Relaxed point defects in GaAlSb2 (P-4m2)

Each is one defect in a periodic cell, named by the atoms that it adds and removes. Nearby atoms may have rearranged, and its site needn't be the most stable one. Unless it was free, the lattice is the bulk crystal's, which may come from another functional.

One interstitial Cl atom (Al24ClGa24Sb48, charge -1), relaxed in r2SCAN+rVV10:
97
Lattice="8.6755 0 -12.2572 4.3378 13.0133 -6.1286 8.6755 4.3378 12.2572" pbc="T T T"
Sb 10.842 8.66 -13.764
Sb 10.876 13.006 -13.777
Sb 15.181 13.008 -13.539
Ga 8.677 8.675 -12.25
Ga 13.046 8.679 -12.282
Ga 8.694 13.012 -12.27
Ga 12.983 13.008 -12.143
Sb 8.598 2.255 -10.747
Sb 8.678 6.522 -10.727
Sb 13.019 6.535 -10.735
Sb 8.684 10.849 -10.742
Sb 13.006 10.806 -10.699
Sb 17.368 15.212 -10.709
Al 10.847 2.02 -9.228
Al 6.514 6.509 -9.182
Al 10.858 6.475 -9.197
Al 6.515 10.839 -9.206
Al 10.842 10.822 -9.184
Al 15.192 10.832 -9.187
Al 15.188 15.183 -9.186
Sb 10.853 4.278 -7.703
Sb 10.849 8.651 -7.668
Sb 6.51 13.006 -7.684
Sb 10.894 13.016 -7.688
Sb 15.203 13.009 -7.653
Sb 6.503 4.342 -7.639
Sb 6.512 8.679 -7.637
Sb 15.189 8.672 -7.641
Ga 8.707 4.331 -6.157
Ga 4.345 4.325 -6.113
Ga 12.991 4.335 -6.15
Ga 8.708 8.628 -6.135
Ga 13.01 8.678 -6.136
Ga 8.738 13.01 -6.134
Ga 13.032 13.017 -6.142
Ga 17.367 13.013 -6.132
Sb 4.348 2.162 -4.603
Sb 8.671 2.207 -4.581
Sb 4.345 6.49 -4.596
Sb 8.684 6.482 -4.608
Sb 13.004 6.511 -4.623
Sb 4.259 10.762 -4.623
Sb 8.763 10.766 -4.618
Sb 13.037 10.857 -4.615
Sb 17.371 10.851 -4.604
Sb 13.029 15.182 -4.603
Sb 17.341 15.184 -4.602
Cl 6.508 13.011 -4.393
Al 2.177 2.157 -3.072
Al 6.513 2.189 -3.056
Al 2.182 6.491 -3.053
Al 6.524 6.531 -3.066
Al 10.848 6.503 -3.065
Al 15.163 6.504 -3.082
Al 10.886 10.817 -3.06
Al 15.196 10.852 -3.078
Al 6.509 10.992 -3.107
Al 15.185 15.177 -3.061
Al 19.495 15.152 -3.055
Sb 6.51 8.732 -1.578
Sb 15.162 8.683 -1.551
Sb 2.171 4.325 -1.512
Sb 10.832 4.34 -1.515
Sb 15.143 4.348 -1.543
Sb 6.511 4.366 -1.533
Sb 10.849 8.664 -1.507
Sb 10.821 13.005 -1.525
Sb 15.181 13.012 -1.517
Ga 8.667 4.339 0.007
Ga 12.997 4.334 -0.002
Ga 17.298 4.338 -0.002
Ga 4.363 4.383 -0.006
Ga 8.648 8.665 -0.025
Ga 13.016 8.666 0.007
Ga 17.318 8.716 -0.024
Ga 12.996 13.005 -0.011
Ga 8.711 13.005 0.102
Sb 4.422 2.25 1.511
Sb 8.665 6.513 1.526
Sb 12.992 6.502 1.531
Sb 13.025 10.843 1.526
Sb 13.014 15.172 1.524
Sb 8.699 10.802 1.551
Al 6.54 2.184 3.075
Al 6.504 6.503 3.069
Al 10.828 6.498 3.067
Al 15.154 6.516 3.073
Al 10.861 10.806 3.07
Al 10.85 15.19 3.072
Sb 6.517 4.346 4.625
Sb 10.844 4.335 4.613
Sb 10.854 8.658 4.624
Sb 10.838 12.995 4.576
Ga 8.68 4.338 6.147
Ga 8.679 8.673 6.136
Ga 12.986 12.964 6.11
Sb 8.675 6.514 7.664

One interstitial Cl atom (Al24ClGa24Sb48, charge +1), relaxed in r2SCAN+rVV10:
97
Lattice="8.6755 0 -12.2572 4.3378 13.0133 -6.1286 8.6755 4.3378 12.2572" pbc="T T T"
Ga 12.896 12.839 -18.208
Sb 15.179 13.007 -13.759
Sb 10.858 13.103 -13.756
Sb 10.836 8.774 -13.714
Ga 8.704 4.371 -12.294
Ga 13.017 8.649 -12.219
Ga 13.012 13.009 -12.232
Sb 8.737 2.157 -10.789
Sb 8.742 10.856 -10.783
Sb 8.683 6.502 -10.703
Sb 13.02 6.482 -10.702
Sb 13.023 10.839 -10.723
Sb 17.345 15.17 -10.723
Al 10.861 2.144 -9.19
Al 6.575 2.21 -9.22
Al 6.514 6.543 -9.186
Al 10.853 6.48 -9.165
Al 10.866 10.815 -9.177
Al 15.191 10.849 -9.189
Sb 6.548 4.376 -7.674
Sb 15.173 8.684 -7.657
Sb 10.846 4.308 -7.634
Sb 6.525 8.707 -7.597
Sb 10.861 8.655 -7.631
Sb 10.818 12.977 -7.634
Sb 15.165 13.019 -7.649
Sb 6.516 12.204 -7.201
Ga 4.379 4.361 -6.187
Ga 8.68 4.312 -6.11
Ga 13.019 4.318 -6.117
Ga 8.719 8.63 -6.087
Ga 13.029 8.656 -6.105
Ga 13.003 13.002 -6.119
Ga 17.328 13.04 -6.137
Ga 8.814 12.799 -5.918
Sb 4.381 2.213 -4.653
Sb 8.656 2.159 -4.573
Sb 4.381 6.512 -4.632
Sb 8.704 6.471 -4.579
Sb 13.039 6.485 -4.583
Sb 13.031 10.833 -4.596
Sb 17.346 10.878 -4.626
Sb 13 15.171 -4.597
Sb 17.344 15.192 -4.592
Sb 4.271 10.724 -4.429
Sb 8.754 10.678 -4.409
Al 19.539 11.126 -3.168
Al 10.838 2.169 -3.056
Al 6.526 6.499 -3.059
Al 15.199 10.838 -3.065
Al 10.818 15.161 -3.085
Al 15.173 15.161 -3.068
Al 6.487 2.161 -3.023
Al 10.875 6.488 -3.04
Al 15.203 6.503 -3.03
Al 6.506 10.802 -2.984
Al 10.945 10.77 -2.953
Al 19.442 15.249 -2.963
Sb 2.176 4.734 -1.563
Cl 2.265 1.638 -1.459
Sb 6.522 4.342 -1.513
Sb 10.858 4.326 -1.501
Sb 15.204 4.311 -1.512
Sb 6.511 8.632 -1.472
Sb 15.193 8.68 -1.511
Sb 10.832 13.001 -1.523
Sb 15.183 13.001 -1.518
Sb 10.894 8.617 -1.441
Ga 8.686 4.325 0.016
Ga 13.027 4.34 0.015
Ga 4.332 4.358 -0.038
Ga 8.689 8.65 0.031
Ga 8.676 12.997 0.012
Ga 13.001 12.997 -0.021
Ga 17.34 12.977 0.008
Ga 13.061 8.652 0.061
Sb 4.316 2.141 1.476
Sb 8.685 6.489 1.548
Sb 8.682 10.837 1.532
Sb 13.022 10.861 1.541
Sb 12.974 15.176 1.491
Sb 13.053 6.493 1.562
Al 15.202 15.069 2.881
Al 6.518 6.495 3.084
Al 10.861 6.501 3.067
Al 10.849 10.842 3.07
Al 10.834 15.159 3.074
Sb 6.501 4.316 4.605
Sb 10.841 4.328 4.591
Sb 10.856 8.674 4.601
Sb 10.838 13.008 4.619
Ga 8.683 4.332 6.105
Ga 13 4.365 6.099
Ga 8.668 8.712 6.093
Ga 12.999 13.014 6.142
Sb 8.637 6.538 7.606
Al 10.846 7.114 8.891

One interstitial F atom (Al12FGa12Sb24, charge +1), loosely relaxed in r2SCAN+rVV10:
49
Lattice="-4.3378 -8.6755 -6.1286 4.3378 -8.6755 6.1286 -8.6755 4.3378 6.1286" pbc="T T T"
F -4.331 -7.932 -4.875
Al -2.082 -6.362 -2.928
Al -6.613 -6.348 -2.946
Sb -2.226 -12.974 -1.562
Sb -6.468 -8.605 -1.547
Sb -2.189 -8.631 -1.542
Sb -6.567 -4.209 -1.408
Sb -2.13 -4.214 -1.424
Ga -4.357 -12.977 0.013
Ga -8.649 -8.649 -0.027
Ga -4.33 -8.64 0.015
Ga -4.341 -4.296 0.038
Ga -8.739 -4.3 0.092
Sb -0.027 -10.871 1.527
Sb -4.335 -10.814 1.523
Sb 0.004 -6.584 1.538
Sb -8.669 -6.503 1.525
Sb -4.32 -6.475 1.524
Sb 0.005 -2.338 1.554
Sb -8.699 -2.108 1.552
Sb -4.346 -2.139 1.55
Sb 0.001 -14.594 1.86
Al -6.519 -10.821 3.037
Al -10.834 -6.459 3.05
Al -6.491 -6.473 3.047
Al -2.191 -10.794 3.091
Al -2.161 -6.451 3.076
Al -6.519 -2.148 3.077
Al -2.171 -2.112 3.063
Sb -6.47 -13.006 4.558
Sb -6.461 -8.652 4.565
Sb 2.121 -8.652 4.556
Sb -2.16 -8.619 4.607
Sb -6.514 -4.326 4.599
Sb -2.17 -4.277 4.601
Sb -6.491 0.017 4.598
Ga -8.686 3.845 5.845
Ga -8.685 -8.602 5.961
Ga -0.001 -8.675 6.143
Ga -4.324 -8.645 6.133
Ga -8.686 -4.361 6.105
Ga -4.341 -4.32 6.115
Ga -8.62 -0.109 6.155
Sb -4.334 -6.48 7.639
Sb 0.016 -6.487 7.627
Sb -4.329 -2.145 7.616
Al -6.51 -6.489 9.16
Al -2.15 -6.51 9.161
Al -6.482 -2.13 9.164

One interstitial F atom (Al24FGa24Sb48, charge -1), loosely relaxed in r2SCAN+rVV10:
97
Lattice="8.6755 0 -12.2572 4.3378 13.0133 -6.1286 8.6755 4.3378 12.2572" pbc="T T T"
Sb 10.853 8.667 -13.777
Sb 10.864 13.006 -13.783
Sb 15.18 13.009 -13.487
Ga 13.104 8.683 -12.354
Ga 8.681 8.668 -12.261
Ga 12.949 13.008 -12.134
Sb 8.618 2.19 -10.762
Sb 13.022 6.55 -10.762
Sb 8.681 6.507 -10.736
Sb 8.674 10.848 -10.746
Sb 13.008 10.787 -10.72
Sb 17.369 15.22 -10.723
Al 10.844 1.719 -9.378
Al 10.863 6.441 -9.196
Al 6.513 6.497 -9.194
Al 10.843 10.797 -9.2
Al 15.193 10.829 -9.201
Al 6.512 10.856 -9.19
Al 15.187 15.179 -9.204
Sb 10.858 4.147 -7.837
Sb 10.828 8.634 -7.662
Sb 6.511 8.677 -7.655
Sb 15.186 8.665 -7.655
Sb 10.884 13.01 -7.718
Sb 15.198 13.007 -7.668
Sb 6.51 4.332 -7.646
Sb 6.51 13.007 -7.623
Ga 8.759 4.331 -6.223
Ga 12.946 4.316 -6.215
Ga 8.749 13.015 -6.162
Ga 13.022 13.014 -6.157
Ga 4.347 4.327 -6.117
Ga 8.681 8.653 -6.122
Ga 13.003 8.672 -6.149
Ga 17.364 13.011 -6.143
Sb 12.992 6.488 -4.659
Sb 4.335 2.161 -4.6
Sb 8.669 2.227 -4.599
Sb 4.348 6.502 -4.603
Sb 8.678 6.473 -4.632
Sb 4.277 10.83 -4.641
Sb 8.744 10.842 -4.643
Sb 17.364 10.847 -4.615
Sb 13.027 10.852 -4.624
Sb 13.016 15.183 -4.621
Sb 17.344 15.186 -4.615
F 6.482 13.009 -4.174
Al 6.509 11.302 -3.263
Al 2.168 2.141 -3.054
Al 6.512 2.205 -3.069
Al 2.178 6.498 -3.068
Al 10.844 6.506 -3.092
Al 15.153 6.497 -3.109
Al 6.524 6.564 -3.057
Al 10.87 10.831 -3.072
Al 15.19 10.844 -3.083
Al 10.859 15.183 -3.067
Al 15.178 15.178 -3.079
Al 19.505 15.163 -3.067
Sb 6.522 8.868 -1.716
Sb 15.156 4.348 -1.559
Sb 15.169 8.669 -1.554
Sb 2.171 4.327 -1.524
Sb 10.833 4.341 -1.536
Sb 6.492 4.375 -1.529
Sb 10.845 8.667 -1.532
Sb 10.831 13.007 -1.524
Sb 15.184 13.012 -1.532
Ga 8.608 8.69 -0.092
Ga 8.664 4.345 -0.013
Ga 13.001 4.335 -0.02
Ga 17.296 4.34 -0.014
Ga 4.343 4.361 0.007
Ga 13.011 8.666 -0.011
Ga 17.335 8.684 -0.022
Ga 13.01 13.01 -0.012
Ga 8.738 13.004 0.11
Sb 4.395 2.182 1.491
Sb 8.656 6.538 1.482
Sb 13.001 6.502 1.518
Sb 8.704 10.795 1.541
Sb 13.023 10.842 1.515
Sb 13.019 15.183 1.52
Al 6.506 6.499 3.043
Al 10.82 6.506 3.036
Al 15.166 6.507 3.062
Al 10.864 10.811 3.069
Al 10.851 15.187 3.061
Sb 6.505 4.34 4.6
Sb 10.837 4.34 4.591
Sb 10.86 8.655 4.613
Sb 10.851 13.003 4.583
Ga 8.671 4.337 6.123
Ga 13.02 4.338 6.11
Ga 8.682 8.668 6.123
Ga 13.009 12.994 6.118
Sb 8.677 6.506 7.653

One interstitial B atom (Al12BGa12Sb24, charge -1), loosely relaxed in r2SCAN+rVV10:
49
Lattice="-4.3378 -8.6755 -6.1286 4.3378 -8.6755 6.1286 -8.6755 4.3378 6.1286" pbc="T T T"
Sb -4.349 -6.851 -4.483
B -2.724 -8.168 -3.506
Al -6.542 -6.572 -3.035
Sb -2.053 -12.831 -1.624
Sb -6.478 -4.355 -1.593
Sb -2.175 -4.39 -1.62
Sb -6.547 -8.729 -1.485
Sb -2.405 -8.683 -1.272
Ga -4.211 -13.045 -0.087
Ga -0.063 -8.675 -0.009
Ga -4.335 -4.447 -0.045
Ga -8.618 -4.314 -0.021
Ga -0.087 -0.201 -0.025
Ga 0.015 -13.236 0.056
Ga -4.519 -8.775 0.229
Sb -8.367 -2.026 1.298
Sb 0.001 -10.933 1.424
Sb -8.665 -6.469 1.506
Sb 0.039 -6.523 1.497
Sb -0.072 -2.376 1.458
Sb -4.244 -2.243 1.456
Sb -4.389 -10.992 1.615
Sb -4.402 -6.526 1.594
Al -10.952 -5.884 2.7
Al -10.395 -2.091 2.89
Al -2.13 -10.86 3.009
Al -2.137 -6.448 2.997
Al -6.374 -2.158 3.014
Al -6.548 -10.897 3.126
Al -6.566 -6.493 3.128
Al 2.16 -6.419 3.132
Al -2.147 -2.217 3.076
Sb 2.155 -8.695 4.509
Sb -2.065 -8.64 4.47
Sb -6.475 0.011 4.537
Sb -6.49 -8.697 4.619
Sb -2.159 -4.353 4.63
Sb -6.55 -4.294 4.598
Sb -6.528 -13.044 4.673
Ga -4.216 -8.541 5.967
Ga -8.673 -0.123 6.01
Ga 0.04 -8.722 6.093
Ga -4.364 -4.312 6.139
Ga -4.375 -0.003 6.156
Sb -4.322 -6.49 7.629
Sb 0.027 -6.535 7.591
Sb -4.362 -2.163 7.682
Al -6.535 -6.533 9.129
Al -2.134 -6.465 9.158

One interstitial B atom (Al12BGa12Sb24, charge -3), loosely relaxed in r2SCAN+rVV10:
49
Lattice="-4.3378 -8.6755 -6.1286 4.3378 -8.6755 6.1286 -8.6755 4.3378 6.1286" pbc="T T T"
Ga -4.303 -8.511 -5.86
B -3.804 -9.25 -3.969
Al -2.553 -7.462 -3.481
Al -6.436 -6.413 -3.235
Al -2.187 -10.372 -3.045
Sb -5.559 -8.776 -2.357
Sb -2.243 -4.653 -1.831
Sb -2.164 -12.715 -1.562
Sb -6.511 -4.376 -1.541
Sb -1.894 -8.541 -1.153
Ga -8.13 -8.642 -0.269
Ga -4.238 -4.358 -0.126
Ga -4.32 -12.97 -0.003
Ga -4.251 -8.675 -0.007
Ga -8.657 -4.368 0.012
Sb -0.041 -14.734 1.29
Sb -8.756 -6.534 1.505
Sb -4.399 -6.47 1.496
Sb -4.422 -2.219 1.458
Sb -4.44 -10.823 1.569
Sb -8.841 -2.257 1.583
Sb 0.037 -10.649 1.667
Sb 0.033 -6.294 1.673
Sb 0.042 -2.92 1.801
Al -6.585 -6.405 3.03
Al -2.262 -2.417 2.984
Al -6.62 -10.85 3.13
Al -2.229 -10.843 3.086
Al -2.237 -6.515 3.102
Al -6.585 -2.158 3.058
Al 2.218 -6.377 3.233
Al 2.156 -10.887 3.27
Sb -6.499 -8.579 4.56
Sb -6.353 -0.034 4.616
Sb -6.556 -13.009 4.672
Sb -2.236 -8.691 4.669
Sb 2.236 -8.64 4.744
Sb -2.274 -4.392 4.744
Sb -6.465 -4.296 4.663
Ga -8.753 -0.05 5.782
Ga -8.667 -8.234 6.042
Ga -4.43 -8.707 6.223
Ga -0.01 -8.66 6.15
Ga -4.385 -4.33 6.318
Ga -8.443 -4.131 6.406
Sb -0.046 -6.476 7.661
Sb -4.398 -2.067 7.666
Sb -4.403 -6.537 7.766
Al -2.196 -6.522 9.26

One interstitial B atom (Al12BGa12Sb24, charge -2, atomic moments summing to 0.5 μB), loosely relaxed in r2SCAN+rVV10:
49
Lattice="-4.3378 -8.6755 -6.1286 4.3378 -8.6755 6.1286 -8.6755 4.3378 6.1286" pbc="T T T"
Ga -4.269 -8.459 -5.887
B -3.815 -9.197 -3.948
Al -2.515 -7.433 -3.481
Al -6.466 -6.428 -3.193
Al -2.192 -10.386 -3.068
Sb -5.566 -8.778 -2.311
Sb -2.189 -4.601 -1.759
Sb -2.205 -12.748 -1.59
Sb -6.492 -4.373 -1.528
Sb -1.933 -8.554 -1.159
Ga -8.111 -8.646 -0.258
Ga -4.227 -4.369 -0.097
Ga -4.329 -12.979 0.006
Ga -4.271 -8.686 0.032
Ga -8.642 -4.358 0.009
Sb -0.047 -14.718 1.365
Sb -8.762 -6.533 1.484
Sb -4.408 -6.479 1.51
Sb -4.426 -2.224 1.467
Sb -4.433 -10.84 1.577
Sb -0.077 -2.71 1.648
Sb -8.833 -2.243 1.57
Sb 0.036 -10.677 1.655
Sb 0.029 -6.33 1.671
Al -6.604 -6.413 3.03
Al -6.623 -10.86 3.118
Al -2.221 -10.848 3.088
Al -2.246 -6.521 3.1
Al -2.311 -2.401 3.052
Al -6.588 -2.164 3.054
Al 2.225 -6.401 3.209
Al 2.168 -10.871 3.265
Sb -6.505 -8.593 4.545
Sb -6.301 -0.039 4.606
Sb -6.536 -13.012 4.663
Sb -2.227 -8.694 4.665
Sb 2.242 -8.634 4.749
Sb -6.466 -4.301 4.653
Sb -2.271 -4.413 4.75
Ga -8.65 -0.136 5.814
Ga -8.682 -8.256 6.005
Ga -4.431 -8.702 6.204
Ga -0.005 -8.667 6.154
Ga -4.392 -4.334 6.312
Ga -8.453 -4.16 6.377
Sb -4.393 -2.07 7.649
Sb -0.045 -6.484 7.665
Sb -4.402 -6.54 7.754
Al -2.203 -6.527 9.253

One interstitial B atom (Al12BGa12Sb24, atomic moments summing to 0.4 μB), relaxed in r2SCAN+rVV10:
49
Lattice="-4.3378 -8.6755 -6.1286 4.3378 -8.6755 6.1286 -8.6755 4.3378 6.1286" pbc="T T T"
B -2.697 -8.362 -3.729
Al -6.499 -6.544 -3.036
Sb -2.121 -12.845 -1.643
Sb -2.218 -4.352 -1.568
Sb -6.486 -4.342 -1.565
Sb -6.535 -8.71 -1.511
Sb -2.267 -8.624 -1.364
Ga -4.245 -13.022 -0.062
Ga -4.363 -4.377 0.003
Ga -8.642 -4.338 -0.015
Ga -4.451 -8.686 0.121
Sb -8.518 -2.112 1.412
Sb 0.016 -15.387 1.55
Sb -4.34 -10.904 1.541
Sb 0.011 -10.925 1.471
Sb -8.656 -6.494 1.497
Sb 0.013 -6.547 1.508
Sb -0.1 -2.359 1.454
Sb -4.298 -2.189 1.488
Sb -4.379 -6.5 1.577
Al -10.934 -6.115 2.786
Al -2.14 -10.849 3.033
Al -2.154 -6.481 3.038
Al -6.436 -2.159 3.043
Al -10.617 -2.106 2.974
Al -6.508 -10.877 3.076
Al -6.547 -6.512 3.105
Al 2.171 -6.434 3.09
Al -2.178 -2.209 3.075
Sb -2.099 -8.661 4.537
Sb 2.176 -8.663 4.547
Sb -6.495 -13.033 4.625
Sb -6.469 -8.703 4.604
Sb -2.151 -4.353 4.624
Sb -6.5 -4.324 4.589
Sb -6.497 0.001 4.57
Ga -8.701 -0.133 6.036
Ga -8.668 -8.769 6.086
Ga 0.039 -8.689 6.106
Ga -4.254 -8.62 6.056
Ga -8.638 -4.372 6.14
Ga -4.334 -4.343 6.139
Ga -4.363 -0.022 6.146
Ga -8.69 4.157 6.104
Sb -4.311 -6.512 7.644
Sb 0.05 -6.511 7.609
Sb -4.342 -2.182 7.663
Al -6.504 -6.504 9.159
Al -2.122 -6.493 9.168

One interstitial B atom (Al24BGa24Sb48, charge +1), loosely relaxed in r2SCAN+rVV10:
97
Lattice="8.6755 0 -12.2572 4.3378 13.0133 -6.1286 8.6755 4.3378 12.2572" pbc="T T T"
B 13.019 13.014 -15.352
Sb 10.838 8.648 -13.764
Sb 10.904 13.009 -13.804
Sb 15.114 13.013 -13.812
Ga 13.011 8.667 -12.252
Ga 8.664 13.013 -12.234
Ga 13.01 13.015 -12.156
Sb 8.678 2.111 -10.703
Sb 8.678 6.509 -10.716
Sb 13.017 6.508 -10.728
Sb 8.697 10.823 -10.737
Sb 13.019 10.819 -10.702
Sb 17.341 15.193 -10.735
Al 10.893 2.212 -9.193
Al 6.504 6.514 -9.19
Al 10.85 6.51 -9.191
Al 10.844 10.831 -9.177
Al 15.196 10.833 -9.175
Al 15.193 15.182 -9.171
Sb 6.518 8.688 -7.651
Sb 6.535 13.006 -7.682
Sb 6.506 4.362 -7.632
Sb 10.852 4.354 -7.637
Sb 10.848 8.67 -7.641
Sb 15.187 8.668 -7.64
Sb 10.849 13.008 -7.648
Sb 15.182 13.008 -7.642
Ga 8.68 4.344 -6.121
Ga 13.029 4.345 -6.123
Ga 8.682 8.67 -6.129
Ga 13.018 8.674 -6.123
Ga 8.681 13.014 -6.134
Ga 13.016 13.008 -6.119
Ga 17.35 13 -6.126
Sb 4.345 2.19 -4.597
Sb 8.679 2.202 -4.569
Sb 4.338 6.519 -4.581
Sb 8.68 6.515 -4.598
Sb 13.016 6.514 -4.6
Sb 8.699 10.849 -4.615
Sb 13.02 10.843 -4.597
Sb 17.356 10.839 -4.599
Sb 4.341 10.898 -4.571
Sb 13.02 15.182 -4.601
Sb 17.34 15.177 -4.61
Al 2.165 6.488 -3.056
Al 6.516 6.497 -3.06
Al 10.85 6.505 -3.058
Al 15.187 6.511 -3.073
Al 6.556 10.794 -3.06
Al 10.856 10.839 -3.06
Al 15.191 10.837 -3.059
Al 19.482 15.13 -3.057
Al 10.858 15.18 -3.059
Al 15.182 15.172 -3.057
Al 6.5 2.168 -3.047
Sb 15.151 4.332 -1.555
Sb 2.186 4.316 -1.522
Sb 6.514 4.338 -1.515
Sb 10.847 4.343 -1.51
Sb 6.512 8.655 -1.502
Sb 10.844 8.676 -1.518
Sb 15.18 8.668 -1.515
Sb 10.839 13.012 -1.526
Sb 15.172 13.005 -1.519
Ga 4.349 4.344 -0.001
Ga 8.679 4.336 0.01
Ga 13.014 4.335 0.008
Ga 8.684 8.668 0.014
Ga 13.011 8.682 0
Ga 17.356 8.692 -0.016
Ga 8.685 13.01 0.013
Ga 13.006 13.01 0.006
Ga 17.333 12.996 -0.002
Sb 4.362 2.175 1.513
Sb 8.68 6.505 1.535
Sb 13.003 6.514 1.518
Sb 8.676 10.843 1.532
Sb 13.016 10.85 1.527
Sb 13.02 15.186 1.518
Al 10.846 15.165 3.045
Al 15.195 15.17 3.041
Al 6.511 6.504 3.07
Al 10.845 6.51 3.072
Al 15.144 6.552 3.075
Al 10.853 10.847 3.066
Sb 6.517 4.337 4.61
Sb 10.858 4.338 4.598
Sb 10.845 8.683 4.609
Sb 10.84 13.021 4.611
Ga 8.688 4.337 6.127
Ga 8.681 8.671 6.132
Ga 13.006 8.692 6.134
Ga 13.018 12.998 6.114
Sb 8.682 6.506 7.65
Al 10.847 6.502 9.179
Ga 8.673 4.328 12.159

One interstitial P atom (Al12Ga12PSb24, charge -3), loosely relaxed in r2SCAN+rVV10:
49
Lattice="-4.3378 -8.6755 -6.1286 4.3378 -8.6755 6.1286 -8.6755 4.3378 6.1286" pbc="T T T"
Ga -4.313 -8.738 -5.89
P -3.736 -8.688 -3.615
Al -2.438 -10.581 -3.268
Al -2.454 -6.764 -3.294
Al -6.346 -6.457 -3.225
Sb -2.278 -12.739 -1.659
Sb -6.285 -8.685 -1.691
Sb -2.236 -4.589 -1.72
Sb -6.508 -4.385 -1.529
Sb -1.785 -8.642 -1.323
Ga -8.501 -8.654 -0.077
Ga -4.112 -8.679 -0.054
Ga -4.287 -4.365 -0.053
Ga -4.317 -13.002 0.031
Ga -8.671 -4.354 0.003
Ga 0.182 -8.691 0.314
Sb -0.108 -14.754 1.094
Sb -0.13 -2.665 1.156
Sb -8.752 -6.509 1.529
Sb -4.329 -6.502 1.514
Sb -4.339 -2.219 1.504
Sb -4.343 -10.821 1.56
Sb -8.763 -2.203 1.551
Sb 0.087 -10.815 1.722
Sb 0.1 -6.553 1.711
Al -2.056 -2.255 2.919
Al -6.523 -6.438 3.027
Al -6.526 -2.214 3.041
Al -2.178 -10.855 3.121
Al -6.517 -10.834 3.126
Al -2.178 -6.496 3.111
Al 2.246 -10.894 3.234
Al 2.263 -6.406 3.229
Sb -6.523 -8.583 4.57
Sb -2.164 -4.312 4.636
Sb -6.45 -0.081 4.594
Sb -6.557 -13.014 4.664
Sb -2.209 -8.674 4.658
Sb 2.242 -8.657 4.717
Sb -6.486 -4.335 4.673
Ga -8.793 -8.232 5.945
Ga -8.766 -0.462 5.917
Ga -4.398 -8.686 6.184
Ga -0.003 -8.679 6.16
Ga -4.312 -4.314 6.18
Sb -4.34 -6.499 7.702
Sb 0.002 -6.51 7.693
Sb -4.326 -2.119 7.675
Al -2.172 -6.523 9.256

One interstitial P atom (Al12Ga12PSb24, charge -1), loosely relaxed in r2SCAN+rVV10:
49
Lattice="-4.3378 -8.6755 -6.1286 4.3378 -8.6755 6.1286 -8.6755 4.3378 6.1286" pbc="T T T"
P -4.376 -7.777 -4.109
Al -6.359 -6.723 -3.162
Al -2.404 -6.6 -3.18
Al -2.273 -10.797 -3.073
Sb -2.258 -12.995 -1.628
Sb -6.601 -8.773 -1.456
Sb -2.182 -8.661 -1.492
Sb -6.549 -4.511 -1.548
Sb -2.128 -4.439 -1.542
Ga -4.33 -4.369 -0.068
Ga -0.062 -0.133 -0.053
Ga -4.376 -8.74 0.004
Ga -8.666 -4.373 0.034
Ga -0.037 -4.404 0.028
Sb -4.323 -10.912 1.519
Sb 0.014 -10.686 1.462
Sb -4.331 -6.524 1.473
Sb -0.081 -2.273 1.503
Sb -8.814 -2.212 1.541
Sb -4.404 -2.236 1.513
Sb -8.749 -6.537 1.556
Sb -0.006 -6.509 1.559
Sb -0.024 -13.823 1.85
Al -6.502 -10.902 3.045
Al -6.499 -6.465 2.977
Al -6.59 -2.168 3.045
Al -2.137 -10.984 3.05
Al -2.203 -6.6 3.076
Al 2.157 -6.567 3.089
Al -2.231 -2.241 3.086
Sb -6.411 -8.649 4.451
Sb -6.517 -13.033 4.626
Sb -2.2 -8.793 4.593
Sb 2.113 -8.744 4.595
Sb -2.18 -4.424 4.61
Sb -6.523 -4.339 4.574
Sb -6.535 -0.03 4.629
Ga -8.661 -8.338 5.727
Ga -4.36 -8.733 6.142
Ga -0.043 -8.741 6.136
Ga -4.358 -4.393 6.121
Ga 0.002 -4.408 6.146
Ga -8.687 -4.219 6.095
Ga -4.396 -0.059 6.204
Sb -4.32 -6.556 7.651
Sb 0.062 -6.585 7.655
Sb -4.364 -2.248 7.68
Al -6.507 -6.59 9.184
Al -2.131 -6.536 9.21

One interstitial P atom (Al12Ga12PSb24, charge -2, atomic moments summing to 0.5 μB), loosely relaxed in r2SCAN+rVV10:
49
Lattice="-4.3378 -8.6755 -6.1286 4.3378 -8.6755 6.1286 -8.6755 4.3378 6.1286" pbc="T T T"
Ga -4.294 -8.712 -5.979
P -3.665 -8.762 -3.734
Al -2.364 -6.79 -3.259
Al -2.368 -10.652 -3.243
Al -6.383 -6.472 -3.189
Sb -6.338 -8.692 -1.659
Sb -2.217 -4.585 -1.683
Sb -2.231 -12.798 -1.606
Sb -6.491 -4.373 -1.542
Sb -1.891 -8.696 -1.316
Ga -0.077 -12.587 -0.101
Ga -8.527 -8.662 -0.058
Ga -4.325 -12.997 0.02
Ga -4.199 -8.689 -0.015
Ga -8.656 -4.351 -0.013
Ga -4.291 -4.376 -0.044
Ga 0.15 -8.581 0.264
Sb -0.088 -14.799 1.184
Sb -0.18 -2.611 1.256
Sb -8.727 -6.509 1.511
Sb -4.345 -6.507 1.524
Sb -8.733 -2.202 1.528
Sb -4.352 -2.216 1.49
Sb -4.347 -10.832 1.567
Sb 0.079 -10.72 1.679
Sb 0.085 -6.466 1.706
Al -6.532 -6.455 3.047
Al -2.135 -2.259 2.982
Al -6.521 -2.21 3.029
Al -6.521 -10.831 3.118
Al -2.167 -10.843 3.106
Al -2.191 -6.491 3.109
Al 2.235 -10.906 3.211
Al 2.268 -6.425 3.212
Sb -6.528 -13.017 4.632
Sb -2.193 -8.671 4.646
Sb -6.526 -8.602 4.589
Sb -6.423 -0.057 4.563
Sb 2.237 -8.672 4.694
Sb -6.506 -4.324 4.658
Sb -2.191 -4.33 4.656
Ga -8.698 -0.368 5.908
Ga 0.006 -8.68 6.15
Ga -4.381 -8.685 6.165
Ga -4.345 -4.335 6.186
Sb -4.346 -6.517 7.696
Sb 0.011 -6.507 7.668
Sb -4.326 -2.134 7.666
Al -2.161 -6.511 9.217
